Relaxed structures: P42/mnm RuO2(110) on P21/c Co2Al9(001)

2 cells of RuO2(110) on 1 of Co2Al9(001), with [001] along [100]; the film is strained by −1.5% and −1.6% in the plane and +0.9% along its normal. The learned potential PET-MAD placed the film on the substrate, for up to three pairs of terminations. DFT then relaxed up to 6 Å on each side of the interface, with the rest of the substrate held and the rest of the film rigid, and the same atoms of each slab alone.

The interface (27 Al, 6 Co, 32 O and 16 Ru atoms), relaxed in r2SCAN+rVV10:
81
Lattice="6.127 0 0 0 6.2156 0 0 0 38.4" pbc="T T F"
Al 6.042 0.466 7.085
Al 2.478 1.768 7.192
Al 4.757 3.06 7.165
Al 1.151 4.339 7.26
Al 3.618 5.468 7.64
Co 0.536 2.356 8.479
Al 4.535 1.359 9.219
Al 1.474 0.222 9.254
Al 2.643 3.346 9.417
Al 5.651 4.42 9.435
Co 3.576 5.493 10.064
Al 0.484 2.414 11.014
Al 2.947 1.211 11.42
Al 5.352 6.21 11.427
Al 1.625 4.986 11.474
Al 4.079 3.813 11.768
Co 0.981 0.73 12.809
Al 5.022 1.783 13.378
Al 1.873 2.849 13.462
Al 6.091 4.977 13.744
Al 3.098 5.976 13.712
Co 4.04 3.825 14.232
Al 0.97 0.689 15.284
Al 3.401 1.906 15.583
Al 5.826 3.136 15.619
Al 2.092 4.34 15.662
Al 4.534 5.547 16.14
Co 1.476 2.404 16.824
Al 0.01 1.012 18.164
Al 2.906 0.999 18.208
Al 0.165 3.921 18.28
Al 2.819 3.901 18.286
Co 4.534 5.461 18.502
O 3.12 2.451 19.317
O 5.96 2.453 19.305
O 1.478 4.456 19.665
O 4.537 4.526 20.198
Ru 3.005 5.801 20.491
Ru 6.073 5.802 20.489
O 1.475 0.776 20.703
Ru 1.476 2.638 20.713
Ru 4.54 2.608 20.774
O 4.539 0.728 20.914
O 2.988 2.734 21.926
O 6.092 2.736 21.924
O 2.996 5.603 22.541
O 6.08 5.603 22.537
O 1.475 1.341 23.782
O 4.539 1.343 23.786
Ru 3.005 2.562 23.844
Ru 6.073 2.563 23.843
Ru 1.475 5.661 23.78
Ru 4.539 5.654 23.777
O 1.475 3.77 23.88
O 4.539 3.765 23.858
O 3.007 5.654 25.062
O 6.071 5.654 25.062
O 3.008 2.544 25.75
O 6.071 2.544 25.75
O 1.478 0.639 27.002
O 4.541 0.639 27.002
Ru 1.476 2.545 26.982
Ru 4.539 2.545 26.982
O 1.478 4.45 27
O 4.542 4.45 27
Ru 3.01 5.654 27.019
Ru 6.073 5.654 27.019
O 3.007 2.546 28.211
O 6.07 2.546 28.211
O 3.01 5.65 28.965
O 6.074 5.65 28.965
Ru 3.012 2.545 30.084
Ru 6.075 2.545 30.084
O 1.479 1.355 30.229
O 4.543 1.355 30.229
O 1.48 3.734 30.233
O 4.544 3.734 30.233
Ru 1.475 5.652 30.266
Ru 4.538 5.652 30.266
O 3.004 5.654 31.387
O 6.068 5.654 31.387

The strained slab of P42/mnm RuO2(110) alone (32 O and 16 Ru atoms), relaxed in r2SCAN+rVV10:
48
Lattice="6.127 0 0 0 6.2156 0 0 0 25.6" pbc="T T F"
O 3.025 2.461 6.812
O 6.088 2.461 6.816
Ru 1.494 2.46 7.918
Ru 4.556 2.46 7.918
O 1.493 0.542 7.997
O 4.556 0.542 7.997
O 1.493 4.378 7.996
O 4.556 4.378 7.996
Ru 3.025 5.568 8.144
Ru 6.088 5.568 8.143
O 3.025 2.459 9.243
O 6.088 2.459 9.242
O 3.025 5.567 10.002
O 6.088 5.567 10.002
O 1.493 1.253 11.196
O 4.556 1.253 11.196
Ru 3.025 2.459 11.174
Ru 6.088 2.459 11.173
O 1.493 3.665 11.197
O 4.556 3.665 11.197
Ru 1.493 5.567 11.235
Ru 4.556 5.567 11.235
O 3.025 5.567 12.457
O 6.088 5.567 12.457
O 3.025 2.458 13.145
O 6.088 2.458 13.145
O 1.495 0.553 14.398
O 4.558 0.553 14.398
Ru 1.493 2.458 14.378
Ru 4.556 2.458 14.378
O 1.495 4.364 14.396
O 4.559 4.364 14.396
Ru 3.026 5.567 14.415
Ru 6.09 5.567 14.415
O 3.024 2.46 15.607
O 6.087 2.46 15.607
O 3.027 5.563 16.36
O 6.091 5.563 16.36
Ru 3.029 2.458 17.48
Ru 6.092 2.458 17.48
O 1.496 1.269 17.624
O 4.559 1.269 17.624
O 1.498 3.648 17.629
O 4.561 3.648 17.629
Ru 1.492 5.565 17.662
Ru 4.555 5.565 17.662
O 3.021 5.567 18.783
O 6.085 5.567 18.783

The interface (27 Al, 6 Co, 32 O and 16 Ru atoms), relaxed in r2SCAN+rVV10:
81
Lattice="6.127 0 0 0 6.2156 0 0 0 38.4" pbc="T T F"
Co 0.541 2.336 7.042
Al 1.907 0.555 7.234
Al 4.911 0.927 7.179
Al 2.31 3.698 7.466
Al 5.255 4.049 7.474
Co 3.601 5.516 8.252
Al 0.497 2.427 9.326
Al 2.998 1.248 9.666
Al 1.662 5.065 9.742
Al 5.331 6.162 9.7
Al 4.024 3.788 10.029
Co 0.986 0.729 11.061
Al 5.015 1.821 11.576
Al 1.908 2.89 11.615
Al 6.107 4.902 11.936
Al 3.09 5.996 11.927
Co 4.002 3.838 12.471
Al 0.903 0.688 13.511
Al 5.77 3.106 13.818
Al 3.368 1.887 13.854
Al 2.054 4.298 13.881
Al 4.489 5.482 14.314
Co 1.383 2.373 15.158
Al 5.44 1.299 15.832
Al 2.343 0.193 15.916
Al 0.434 4.422 16.048
Al 3.537 3.323 16.159
Co 4.501 5.417 16.943
Al 1.514 2.284 17.467
Al 0.369 6.174 17.992
Al 3.852 1.198 18.057
Al 2.563 4.884 18.286
Al 5.326 3.833 18.611
O 0.679 2.751 18.942
O 4.213 2.482 19.247
O 2.582 4.458 20.058
O 5.558 4.432 20.34
Ru 1.009 5.736 20.401
Ru 4.067 5.733 20.626
O 2.52 0.712 20.667
Ru 2.508 2.57 20.695
O 5.6 0.653 20.757
Ru 5.628 2.492 20.786
O 1.035 2.643 21.932
O 4.043 2.581 21.917
O 0.984 5.539 22.523
O 4.031 5.559 22.559
O 2.513 1.257 23.802
O 5.583 1.264 23.79
Ru 4.043 2.474 23.843
Ru 2.497 5.573 23.784
Ru 5.588 5.572 23.78
Ru 0.991 2.48 23.866
O 2.519 3.689 23.869
O 5.577 3.681 23.851
O 0.981 5.578 25.066
O 4.045 5.578 25.066
O 0.981 2.468 25.754
O 4.045 2.468 25.754
O 2.515 0.564 27.007
O 5.578 0.564 27.007
Ru 2.513 2.469 26.987
Ru 5.576 2.469 26.987
O 2.515 4.375 27.005
O 5.579 4.375 27.005
Ru 0.983 5.578 27.024
Ru 4.046 5.578 27.024
O 0.98 2.471 28.216
O 4.044 2.471 28.216
O 0.984 5.574 28.969
O 4.047 5.574 28.969
Ru 0.985 2.469 30.089
Ru 4.049 2.469 30.089
O 2.516 1.28 30.233
O 5.58 1.28 30.233
O 2.518 3.659 30.238
O 5.581 3.659 30.238
Ru 2.512 5.576 30.271
Ru 5.575 5.576 30.271
O 0.978 5.578 31.392
O 4.041 5.578 31.392
